Relaxed structures: Pm-3m TbMg(110) on Cmcm Fe3Al2Si4(021)

6 cells of TbMg(110) on 3 of Fe3Al2Si4(021), with [1-10] along [100]; the film is strained by +2.5% and +1.4% in the plane and −0.9% along its normal. The learned potential PET-MAD placed the film on the substrate, for up to three pairs of terminations. DFT then relaxed up to 6 Å on each side of the interface, with the rest of the substrate held and the rest of the film rigid, and the same atoms of each slab alone.

The interface (36 Al, 54 Fe, 30 Mg, 72 Si and 30 Tb atoms), relaxed in r2SCAN+rVV10:
222
Lattice="-10.862 0 0 -5.431 -11.6556 0 0 0 40.96" pbc="T T F"
Fe -10.864 -3.103 6.801
Fe -7.244 -3.103 6.801
Fe -3.623 -3.103 6.801
Al -10.867 -5.678 7.047
Al -7.246 -5.678 7.047
Al -3.625 -5.678 7.047
Si -9.05 -1.61 7.031
Si -5.43 -1.61 7.031
Si -1.809 -1.61 7.031
Si -12.674 -4.14 7.704
Si -9.053 -4.14 7.704
Si -5.433 -4.14 7.704
Al -14.484 -10.74 7.993
Al -10.864 -10.74 7.993
Al -7.243 -10.74 7.993
Al -14.483 -8.146 8.191
Al -10.862 -8.146 8.191
Al -7.242 -8.146 8.191
Fe -10.861 -0.852 8.165
Fe -7.241 -0.852 8.165
Fe -3.62 -0.852 8.165
Fe -12.672 -6.341 8.599
Fe -9.051 -6.341 8.599
Fe -5.431 -6.341 8.599
Si -10.863 -3.004 9.044
Si -7.242 -3.004 9.044
Si -3.621 -3.004 9.044
Si -10.861 -5.695 9.764
Si -7.241 -5.695 9.764
Si -3.62 -5.695 9.764
Al -9.052 -1.338 9.785
Al -5.431 -1.338 9.785
Al -1.81 -1.338 9.785
Si -12.673 -11.076 9.921
Si -9.053 -11.076 9.921
Si -5.432 -11.076 9.921
Si -12.671 -8.173 10.032
Si -9.051 -8.173 10.032
Si -5.43 -8.173 10.032
Fe -12.674 -4.046 10.062
Fe -9.053 -4.046 10.062
Fe -5.432 -4.046 10.062
Fe -14.483 -9.56 10.521
Fe -10.863 -9.56 10.521
Fe -7.242 -9.56 10.521
Fe -12.674 -6.182 11.298
Fe -9.053 -6.182 11.298
Fe -5.432 -6.182 11.298
Si -10.863 -7.556 11.671
Si -7.242 -7.556 11.671
Si -3.622 -7.556 11.671
Si -10.863 -4.403 11.712
Si -7.243 -4.403 11.712
Si -3.622 -4.403 11.712
Fe -14.484 -11.645 11.818
Fe -10.863 -11.645 11.818
Fe -7.243 -11.645 11.818
Al -9.053 -2.574 12.047
Al -5.432 -2.574 12.047
Al -1.812 -2.574 12.047
Si -12.672 -10.039 12.083
Si -9.052 -10.039 12.083
Si -5.431 -10.039 12.083
Si -10.862 -1.007 12.819
Si -7.241 -1.007 12.819
Si -3.621 -1.007 12.819
Fe -14.483 -9.337 13.238
Fe -10.862 -9.337 13.238
Fe -7.241 -9.337 13.238
Al -12.672 -7.58 13.438
Al -9.052 -7.58 13.438
Al -5.431 -7.58 13.438
Al -12.672 -4.989 13.493
Al -9.052 -4.989 13.493
Al -5.431 -4.989 13.493
Fe -10.862 -3.232 13.694
Fe -7.241 -3.232 13.694
Fe -3.621 -3.232 13.694
Si -14.483 -11.562 14.113
Si -10.862 -11.562 14.113
Si -7.241 -11.562 14.113
Si -9.052 -2.531 14.849
Si -5.431 -2.531 14.849
Si -1.81 -2.531 14.849
Al -12.672 -9.969 14.889
Al -9.052 -9.969 14.889
Al -5.431 -9.969 14.889
Si -14.483 -8.124 15.234
Si -10.862 -8.124 15.234
Si -7.241 -8.124 15.234
Fe -10.862 -0.898 15.154
Fe -7.241 -0.898 15.154
Fe -3.621 -0.898 15.154
Si -10.862 -5.034 15.265
Si -7.241 -5.034 15.265
Si -3.621 -5.034 15.265
Fe -12.672 -6.415 15.666
Fe -9.052 -6.415 15.666
Fe -5.431 -6.415 15.666
Fe -10.843 -3.002 16.43
Fe -7.26 -3.002 16.429
Fe -3.62 -3.004 16.43
Fe -12.669 -8.512 16.946
Fe -5.434 -8.513 16.947
Si -12.639 -4.382 16.875
Si -9.052 -4.413 16.863
Si -5.464 -4.382 16.875
Si -5.455 -1.36 16.918
Si -1.786 -1.361 16.918
Si -9.051 -1.261 16.86
Fe -9.051 -8.542 16.957
Al -9.051 -11.166 17.204
Al -12.677 -11.105 17.226
Al -5.425 -11.105 17.226
Si -10.849 -6.891 17.253
Si -7.254 -6.891 17.253
Si -3.621 -6.878 17.276
Si -10.853 -9.557 18.022
Si -7.25 -9.557 18.023
Si -14.482 -9.508 18.032
Fe -12.627 -6.172 18.385
Fe -9.051 -6.234 18.414
Fe -5.476 -6.172 18.385
Al -3.621 -4.497 18.581
Al -10.784 -4.461 18.708
Al -7.319 -4.462 18.708
Al -10.782 -1.855 18.694
Al -7.32 -1.856 18.692
Al -3.621 -1.904 18.724
Fe -5.508 -0.119 18.855
Fe -1.734 -0.119 18.855
Fe -9.05 0 18.869
Si -12.682 -8.35 19.199
Si -5.421 -8.349 19.199
Si -9.051 -8.391 19.286
Si -9.052 -11.077 19.875
Al -10.894 -6.841 20.162
Al -7.209 -6.84 20.162
Al -3.619 -6.658 20.163
Fe -10.832 -9.426 20.349
Si -12.584 -10.899 20.377
Si -5.519 -10.898 20.375
Fe -7.27 -9.423 20.351
Fe -14.483 -9.206 20.405
Si -5.504 -2.196 20.473
Si -1.737 -2.194 20.472
Si -9.05 -1.687 20.508
Si -12.497 -4.772 20.642
Si -5.605 -4.773 20.642
Si -9.052 -5.104 20.691
Fe -3.62 -3.626 20.725
Fe -10.616 -3.281 20.869
Fe -7.487 -3.282 20.868
Fe -5.154 -0.159 21.452
Fe -2.088 -0.156 21.453
Fe -14.484 -11.346 21.562
Si -12.579 -8.29 21.634
Si -5.522 -8.284 21.635
Si -3.62 -1.784 21.941
Si -9.053 -10.103 22.067
Si -10.797 -1.133 22.059
Si -7.305 -1.133 22.064
Mg -3.62 -5.319 22.894
Tb -11.241 -6.229 23.142
Tb -6.863 -6.231 23.147
Mg -9.049 -3.609 23.125
Tb -11.834 -10.37 23.41
Tb -6.266 -10.369 23.404
Tb -5.736 -2.912 23.407
Tb -1.501 -2.912 23.407
Mg -14.481 -8.451 23.545
Mg -9.055 -8.426 24.01
Mg -9.051 -0.538 24.035
Mg -3.619 -0.325 23.974
Mg -11.734 -8.265 26.104
Mg -6.412 -8.279 26.108
Tb -3.65 -6.304 26.139
Mg -6.382 -0.633 26.144
Mg -0.893 -0.616 26.148
Tb -9.068 -6.282 26.249
Mg -11.791 -4.513 26.225
Mg -6.355 -4.49 26.227
Tb -9.084 -2.6 26.378
Tb -3.63 -2.532 26.378
Tb -9.078 -10.259 26.52
Tb -14.494 -10.198 26.466
Tb -11.786 -10.289 28.93
Tb -6.355 -10.289 28.93
Mg -14.502 -8.346 28.93
Mg -9.071 -8.346 28.93
Tb -11.786 -6.403 28.93
Tb -6.355 -6.403 28.93
Mg -9.071 -4.461 28.93
Mg -3.64 -4.461 28.93
Tb -11.786 -2.518 28.93
Tb -6.355 -2.518 28.93
Mg -9.071 -0.576 28.93
Mg -3.64 -0.576 28.93
Mg -11.781 -8.346 31.539
Mg -6.35 -8.346 31.539
Mg -11.781 -4.461 31.539
Mg -6.35 -4.461 31.539
Mg -6.35 -0.575 31.539
Mg -0.919 -0.575 31.539
Tb -14.5 -10.289 31.622
Tb -9.069 -10.289 31.622
Tb -9.069 -6.403 31.622
Tb -3.638 -6.403 31.622
Tb -9.069 -2.518 31.622
Tb -3.638 -2.518 31.622
Tb -11.785 -10.288 34.103
Tb -6.354 -10.288 34.103
Tb -11.785 -6.403 34.103
Tb -6.354 -6.403 34.103
Tb -11.785 -2.518 34.103
Tb -6.355 -2.518 34.103
Mg -14.5 -8.345 34.257
Mg -9.069 -8.345 34.257
Mg -9.069 -4.46 34.257
Mg -3.639 -4.46 34.257
Mg -9.07 -0.575 34.257
Mg -3.639 -0.575 34.257

The strained slab of Pm-3m TbMg(110) alone (30 Mg and 30 Tb atoms), relaxed in r2SCAN+rVV10:
60
Lattice="-10.862 0 0 -5.431 -11.6556 0 0 0 24" pbc="T T F"
Mg -14.497 -8.434 6.644
Mg -9.066 -8.434 6.644
Mg -9.066 -4.549 6.644
Mg -3.635 -4.549 6.644
Mg -9.066 -0.664 6.644
Mg -3.635 -0.664 6.644
Tb -11.781 -10.377 6.88
Tb -6.35 -10.377 6.88
Tb -11.781 -6.492 6.88
Tb -6.351 -6.492 6.88
Tb -11.782 -2.606 6.88
Tb -6.351 -2.606 6.88
Tb -14.496 -10.377 9.289
Tb -9.065 -10.377 9.289
Tb -9.065 -6.492 9.289
Tb -3.634 -6.492 9.289
Tb -9.065 -2.606 9.289
Tb -3.634 -2.606 9.289
Mg -11.781 -8.434 9.415
Mg -6.35 -8.434 9.415
Mg -11.781 -4.549 9.415
Mg -6.35 -4.549 9.415
Mg -6.35 -0.664 9.415
Mg -0.919 -0.664 9.415
Tb -11.783 -10.377 12.001
Tb -6.352 -10.377 12.001
Mg -14.498 -8.434 12.001
Mg -9.067 -8.434 12.001
Tb -11.783 -6.492 12.001
Tb -6.352 -6.492 12.001
Mg -9.067 -4.549 12.001
Mg -3.636 -4.549 12.001
Tb -11.783 -2.606 12.001
Tb -6.352 -2.606 12.001
Mg -9.067 -0.664 12.001
Mg -3.636 -0.664 12.001
Mg -11.777 -8.434 14.61
Mg -6.346 -8.434 14.61
Mg -11.777 -4.549 14.61
Mg -6.346 -4.549 14.61
Mg -6.346 -0.664 14.61
Mg -0.915 -0.664 14.61
Tb -14.497 -10.377 14.693
Tb -9.066 -10.377 14.693
Tb -9.066 -6.492 14.693
Tb -3.635 -6.492 14.693
Tb -9.066 -2.606 14.693
Tb -3.635 -2.606 14.693
Tb -11.782 -10.376 17.174
Tb -6.351 -10.376 17.174
Tb -11.782 -6.491 17.174
Tb -6.351 -6.491 17.174
Tb -11.782 -2.606 17.174
Tb -6.351 -2.606 17.174
Mg -14.497 -8.433 17.328
Mg -9.066 -8.433 17.328
Mg -9.066 -4.548 17.328
Mg -3.635 -4.548 17.328
Mg -9.066 -0.663 17.328
Mg -3.635 -0.663 17.328

The interface (36 Al, 54 Fe, 30 Mg, 72 Si and 30 Tb atoms), relaxed in r2SCAN+rVV10:
222
Lattice="-10.862 0 0 -5.431 -11.6556 0 0 0 40.32" pbc="T T F"
Fe -12.675 -5.981 6.638
Fe -9.054 -5.981 6.638
Fe -5.434 -5.981 6.638
Si -10.865 -7.438 6.809
Si -7.244 -7.438 6.809
Si -3.624 -7.438 6.809
Si -10.862 -4.669 7.06
Si -7.241 -4.669 7.06
Si -3.621 -4.669 7.06
Fe -9.053 -0.028 7.109
Fe -5.433 -0.028 7.109
Fe -1.812 -0.028 7.109
Al -9.053 -2.659 7.223
Al -5.432 -2.659 7.223
Al -1.812 -2.659 7.223
Si -12.67 -10.183 7.369
Si -9.05 -10.183 7.369
Si -5.429 -10.183 7.369
Si -10.863 -1.066 8.037
Si -7.242 -1.066 8.037
Si -3.621 -1.066 8.037
Fe -14.482 -9.275 8.437
Fe -10.862 -9.275 8.437
Fe -7.241 -9.275 8.437
Al -12.673 -7.583 8.55
Al -9.052 -7.583 8.55
Al -5.431 -7.583 8.55
Al -12.672 -4.984 8.805
Al -9.051 -4.984 8.805
Al -5.431 -4.984 8.805
Fe -10.862 -3.258 8.952
Fe -7.242 -3.258 8.952
Fe -3.621 -3.258 8.952
Si -14.483 -11.542 9.327
Si -10.862 -11.542 9.327
Si -7.242 -11.542 9.327
Al -12.671 -9.93 10.138
Al -9.051 -9.93 10.138
Al -5.43 -9.93 10.138
Si -9.051 -2.519 10.088
Si -5.43 -2.519 10.088
Si -1.81 -2.519 10.088
Si -14.482 -8.045 10.401
Si -10.862 -8.045 10.401
Si -7.241 -8.045 10.401
Fe -10.863 -0.898 10.401
Fe -7.242 -0.898 10.401
Fe -3.621 -0.898 10.401
Si -10.86 -5.05 10.525
Si -7.24 -5.05 10.525
Si -3.619 -5.05 10.525
Fe -12.671 -6.42 10.917
Fe -9.051 -6.42 10.917
Fe -5.43 -6.42 10.917
Fe -10.862 -3.012 11.666
Fe -7.241 -3.012 11.666
Fe -3.621 -3.012 11.666
Si -12.672 -4.393 12.067
Si -9.052 -4.393 12.067
Si -5.431 -4.393 12.067
Si -9.052 -1.302 12.098
Si -5.431 -1.302 12.098
Si -1.81 -1.302 12.098
Fe -12.672 -8.529 12.178
Fe -9.052 -8.529 12.178
Fe -5.431 -8.529 12.178
Al -12.672 -11.114 12.442
Al -9.052 -11.114 12.442
Al -5.431 -11.114 12.442
Si -10.862 -6.896 12.483
Si -7.241 -6.896 12.483
Si -3.621 -6.896 12.483
Si -14.483 -9.521 13.219
Si -10.862 -9.521 13.219
Si -7.241 -9.521 13.219
Fe -12.672 -6.195 13.638
Fe -9.052 -6.195 13.638
Fe -5.431 -6.195 13.638
Al -10.862 -4.438 13.838
Al -7.241 -4.438 13.838
Al -3.621 -4.438 13.838
Al -10.862 -1.847 13.893
Al -7.241 -1.847 13.893
Al -3.621 -1.847 13.893
Fe -9.052 -0.09 14.094
Fe -5.431 -0.09 14.094
Fe -1.81 -0.09 14.094
Si -12.672 -8.419 14.513
Si -9.052 -8.419 14.513
Si -5.431 -8.419 14.513
Si -12.672 -11.044 15.249
Si -9.052 -11.044 15.249
Si -5.431 -11.044 15.249
Al -10.862 -6.826 15.29
Al -7.241 -6.826 15.29
Al -3.621 -6.826 15.29
Fe -14.483 -9.411 15.554
Fe -10.862 -9.411 15.554
Fe -7.241 -9.411 15.554
Si -12.672 -4.982 15.634
Si -9.052 -4.982 15.634
Si -5.431 -4.982 15.634
Si -9.052 -1.892 15.665
Si -5.431 -1.892 15.665
Si -1.81 -1.892 15.665
Fe -10.862 -3.275 16.051
Fe -7.242 -3.268 16.056
Fe -3.621 -3.268 16.055
Fe -14.499 -11.514 16.827
Fe -10.863 -11.525 16.838
Fe -7.225 -11.514 16.826
Si -10.862 -1.264 17.215
Si -7.268 -1.239 17.235
Si -3.595 -1.239 17.234
Si -5.431 -9.756 17.277
Fe -10.862 -5.403 17.313
Si -12.684 -9.92 17.395
Si -9.043 -9.92 17.395
Fe -7.289 -5.372 17.352
Fe -3.573 -5.371 17.352
Al -14.462 -7.952 17.637
Al -7.261 -7.953 17.638
Si -9.083 -3.775 17.644
Si -1.78 -3.775 17.642
Si -5.431 -3.741 17.644
Al -10.863 -8.057 17.66
Si -5.431 -6.303 18.379
Si -12.637 -6.458 18.455
Si -9.087 -6.459 18.454
Fe -7.298 -3.039 18.743
Fe -3.563 -3.039 18.743
Fe -10.863 -3.066 18.78
Al -5.431 -1.353 18.922
Al -9.118 -1.246 19
Al -1.745 -1.247 18.998
Al -14.571 -10.244 19.184
Al -7.156 -10.245 19.181
Fe -5.429 -8.433 19.212
Al -10.866 -10.375 19.268
Fe -12.686 -8.668 19.366
Fe -9.042 -8.669 19.365
Si -10.861 -5.241 19.597
Si -7.333 -5.258 19.686
Si -3.529 -5.258 19.687
Al -5.43 -3.714 20.356
Al -9.113 -3.653 20.597
Al -1.751 -3.655 20.596
Si -7.194 -7.597 20.683
Si -3.665 -7.588 20.69
Fe -12.494 -6.275 20.732
Fe -9.227 -6.277 20.731
Fe -5.432 -6.078 20.668
Si -7.262 -1.842 20.706
Si -3.598 -1.836 20.707
Si -10.863 -8.035 20.788
Si -10.865 -1.777 20.835
Si -12.748 -10.919 20.913
Si -8.982 -10.916 20.909
Si -5.441 -9.858 21.043
Fe -5.434 -0.55 21.111
Fe -9.47 -0.037 21.072
Fe -1.404 -0.042 21.069
Tb -7.585 -5.261 22.719
Tb -3.279 -5.257 22.725
Tb -13.232 -8.884 22.818
Tb -8.487 -8.889 22.821
Mg -5.43 -7.648 22.928
Mg -10.866 -3.599 23.044
Mg -5.433 -2.587 23.029
Mg -10.859 -6.651 23.052
Tb -8.395 -1.214 23.125
Tb -2.475 -1.21 23.131
Mg -10.864 -10.957 23.299
Mg -5.434 -10.748 23.434
Mg -13.616 -10.797 25.7
Mg -8.14 -10.799 25.701
Mg -13.589 -6.989 25.657
Mg -8.176 -6.982 25.652
Tb -5.442 -5.046 25.732
Mg -8.153 -3.203 25.678
Mg -2.744 -3.198 25.679
Tb -10.874 -8.923 25.846
Tb -5.456 -8.832 25.93
Tb -10.888 -5.043 25.912
Tb -10.876 -1.22 25.914
Tb -5.449 -1.166 25.892
Mg -10.882 -10.873 28.442
Mg -5.45 -10.873 28.442
Tb -13.597 -8.93 28.442
Tb -8.166 -8.93 28.442
Mg -10.882 -6.988 28.442
Mg -5.45 -6.988 28.442
Tb -8.166 -5.045 28.442
Tb -2.735 -5.045 28.442
Mg -10.882 -3.103 28.442
Mg -5.45 -3.103 28.442
Tb -8.166 -1.16 28.442
Tb -2.735 -1.16 28.442
Mg -13.591 -10.873 31.051
Mg -8.16 -10.873 31.051
Tb -10.88 -8.93 31.134
Tb -5.449 -8.93 31.134
Mg -13.591 -6.988 31.051
Mg -8.16 -6.988 31.051
Tb -10.88 -5.045 31.134
Tb -5.449 -5.045 31.134
Mg -8.16 -3.103 31.051
Mg -2.729 -3.103 31.051
Tb -10.88 -1.16 31.134
Tb -5.449 -1.16 31.134
Tb -13.596 -8.93 33.615
Tb -8.165 -8.93 33.615
Tb -8.165 -5.045 33.615
Tb -2.734 -5.045 33.615
Tb -8.165 -1.159 33.615
Tb -2.734 -1.159 33.615
Mg -10.88 -10.872 33.769
Mg -5.449 -10.872 33.769
Mg -10.88 -6.987 33.769
Mg -5.449 -6.987 33.769
Mg -10.88 -3.102 33.769
Mg -5.449 -3.102 33.769

The interface (36 Al, 54 Fe, 30 Mg, 72 Si and 30 Tb atoms), relaxed in r2SCAN+rVV10:
222
Lattice="-10.862 0 0 -5.431 -11.6556 0 0 0 40.96" pbc="T T F"
Si -12.675 -8.128 6.612
Si -9.055 -8.128 6.612
Si -5.434 -8.128 6.612
Si -12.675 -11.537 6.905
Si -9.054 -11.537 6.905
Si -5.433 -11.537 6.905
Fe -14.485 -9.536 7.149
Fe -10.864 -9.536 7.149
Fe -7.243 -9.536 7.149
Fe -12.675 -6.072 7.881
Fe -9.054 -6.072 7.881
Fe -5.434 -6.072 7.881
Si -10.865 -7.459 8.094
Si -7.244 -7.459 8.094
Si -3.623 -7.459 8.094
Si -10.862 -4.685 8.275
Si -7.242 -4.685 8.275
Si -3.621 -4.685 8.275
Fe -9.055 -0.023 8.348
Fe -5.435 -0.023 8.348
Fe -1.814 -0.023 8.348
Al -9.053 -2.628 8.502
Al -5.432 -2.628 8.502
Al -1.811 -2.628 8.502
Si -12.673 -9.927 8.604
Si -9.052 -9.927 8.604
Si -5.432 -9.927 8.604
Si -10.863 -1.059 9.358
Si -7.242 -1.059 9.358
Si -3.622 -1.059 9.358
Fe -14.482 -9.339 9.792
Fe -10.861 -9.339 9.792
Fe -7.241 -9.339 9.792
Al -12.673 -7.533 9.929
Al -9.053 -7.533 9.929
Al -5.432 -7.533 9.929
Al -12.672 -4.958 10.049
Al -9.051 -4.958 10.049
Al -5.431 -4.958 10.049
Fe -10.862 -3.253 10.196
Fe -7.241 -3.253 10.196
Fe -3.621 -3.253 10.196
Si -14.483 -11.57 10.655
Si -10.862 -11.57 10.655
Si -7.242 -11.57 10.655
Al -12.672 -9.965 11.415
Al -9.051 -9.965 11.415
Al -5.431 -9.965 11.415
Si -9.051 -2.539 11.367
Si -5.43 -2.539 11.367
Si -1.81 -2.539 11.367
Si -14.482 -8.109 11.742
Si -10.861 -8.109 11.742
Si -7.241 -8.109 11.742
Fe -10.863 -0.907 11.687
Fe -7.243 -0.907 11.687
Fe -3.622 -0.907 11.687
Si -10.861 -5.047 11.787
Si -7.24 -5.047 11.787
Si -3.62 -5.047 11.787
Fe -12.672 -6.415 12.174
Fe -9.052 -6.415 12.174
Fe -5.431 -6.415 12.174
Fe -10.862 -3.012 12.946
Fe -7.241 -3.012 12.946
Fe -3.621 -3.012 12.946
Si -12.672 -4.393 13.347
Si -9.052 -4.393 13.347
Si -5.431 -4.393 13.347
Si -9.052 -1.302 13.378
Si -5.431 -1.302 13.378
Si -1.81 -1.302 13.378
Fe -12.672 -8.529 13.458
Fe -9.052 -8.529 13.458
Fe -5.431 -8.529 13.458
Al -12.672 -11.114 13.723
Al -9.052 -11.114 13.723
Al -5.431 -11.114 13.723
Si -10.862 -6.896 13.763
Si -7.241 -6.896 13.763
Si -3.621 -6.896 13.763
Si -14.483 -9.521 14.499
Si -10.862 -9.521 14.499
Si -7.241 -9.521 14.499
Fe -12.672 -6.195 14.918
Fe -9.052 -6.195 14.918
Fe -5.431 -6.195 14.918
Al -10.862 -4.438 15.118
Al -7.241 -4.438 15.118
Al -3.621 -4.438 15.118
Al -10.862 -1.847 15.174
Al -7.241 -1.847 15.174
Al -3.621 -1.847 15.174
Fe -9.052 -0.09 15.374
Fe -5.431 -0.09 15.374
Fe -1.81 -0.09 15.374
Si -12.672 -8.419 15.793
Si -9.052 -8.419 15.793
Si -5.431 -8.419 15.793
Si -12.672 -10.99 16.573
Si -9.05 -11.003 16.563
Si -5.432 -11.003 16.563
Al -7.242 -6.862 16.587
Al -10.868 -6.84 16.584
Al -3.614 -6.843 16.587
Fe -14.479 -9.42 16.812
Fe -10.866 -9.421 16.811
Fe -7.241 -9.425 16.811
Si -12.672 -4.98 16.91
Si -9.05 -5.012 16.899
Si -5.431 -5.015 16.898
Si -5.418 -1.851 16.954
Si -9.065 -1.848 16.956
Si -1.809 -1.831 16.967
Fe -10.871 -3.243 17.329
Fe -7.242 -3.239 17.3
Fe -3.611 -3.245 17.327
Fe -14.485 -11.506 18.133
Fe -10.857 -11.509 18.132
Fe -7.241 -11.492 18.163
Fe -7.241 -5.369 18.512
Si -7.241 -1.246 18.536
Fe -10.858 -5.356 18.58
Fe -3.62 -5.359 18.576
Si -10.878 -1.236 18.608
Si -3.602 -1.241 18.605
Si -9.08 -9.96 18.721
Si -5.405 -9.956 18.719
Si -12.666 -10.012 18.791
Al -14.435 -8.059 18.888
Al -10.9 -8.053 18.88
Al -7.246 -8.095 18.909
Si -9.057 -3.732 18.876
Si -5.425 -3.735 18.873
Si -1.808 -3.705 18.923
Si -12.668 -6.375 19.622
Si -9.054 -6.446 19.576
Si -5.428 -6.45 19.564
Fe -7.24 -3.072 19.975
Fe -10.838 -3.035 20.049
Fe -3.644 -3.042 20.045
Al -8.996 -1.297 20.341
Al -5.479 -1.307 20.335
Fe -9.128 -8.59 20.483
Fe -5.371 -8.59 20.479
Al -1.816 -1.324 20.513
Fe -12.649 -8.546 20.571
Al -7.239 -10.353 20.692
Al -14.509 -10.331 20.695
Al -10.83 -10.35 20.701
Si -7.242 -5.232 20.763
Si -10.815 -5.227 20.879
Si -3.665 -5.235 20.869
Si -7.247 -8.096 21.734
Si -3.622 -7.619 21.729
Al -8.994 -3.689 21.666
Al -5.485 -3.703 21.659
Al -1.812 -3.667 21.715
Si -10.849 -7.583 21.765
Fe -8.826 -6.339 21.872
Fe -5.649 -6.35 21.858
Fe -12.676 -6.154 21.88
Tb -10.242 -1.483 23.148
Mg -12.7 -11.042 23.215
Tb -4.324 -1.486 23.177
Tb -9.437 -9.327 23.413
Tb -5.057 -9.345 23.425
Mg -12.669 -7.965 23.766
Tb -10.417 -5.468 23.796
Tb -4.091 -5.505 23.767
Mg -7.229 -3.881 23.839
Mg -7.27 -11.517 23.974
Mg -7.235 -7.002 24.075
Mg -1.851 -3.295 24.349
Mg -15.604 -11.411 26.207
Mg -10.101 -11.303 26.177
Mg -4.647 -3.49 26.291
Mg -10.198 -3.412 26.334
Mg -10.103 -7.583 26.355
Mg -4.739 -7.482 26.365
Tb -7.378 -1.582 26.364
Tb -12.895 -9.522 26.474
Tb -7.374 -9.41 26.5
Tb -12.792 -5.598 26.552
Tb -7.482 -5.465 26.688
Tb -2.054 -1.534 26.656
Mg -12.844 -11.331 29.09
Mg -7.413 -11.331 29.09
Tb -10.129 -9.389 29.09
Tb -4.698 -9.389 29.09
Mg -12.844 -7.446 29.09
Mg -7.413 -7.446 29.09
Tb -10.129 -5.504 29.09
Tb -4.698 -5.504 29.09
Mg -7.413 -3.561 29.09
Mg -1.983 -3.561 29.09
Tb -10.129 -1.618 29.09
Tb -4.698 -1.618 29.09
Mg -15.554 -11.331 31.699
Mg -10.123 -11.331 31.699
Mg -10.123 -7.446 31.699
Mg -4.692 -7.446 31.699
Mg -10.123 -3.561 31.699
Mg -4.692 -3.561 31.699
Tb -12.843 -9.389 31.782
Tb -7.412 -9.389 31.782
Tb -12.843 -5.504 31.782
Tb -7.412 -5.504 31.782
Tb -7.412 -1.618 31.782
Tb -1.981 -1.618 31.782
Tb -10.128 -9.388 34.263
Tb -4.697 -9.388 34.263
Tb -10.128 -5.503 34.263
Tb -4.697 -5.503 34.263
Tb -10.128 -1.618 34.263
Tb -4.697 -1.618 34.263
Mg -12.843 -11.331 34.417
Mg -7.412 -11.331 34.417
Mg -12.843 -7.445 34.417
Mg -7.412 -7.445 34.417
Mg -7.412 -3.56 34.417
Mg -1.981 -3.56 34.417
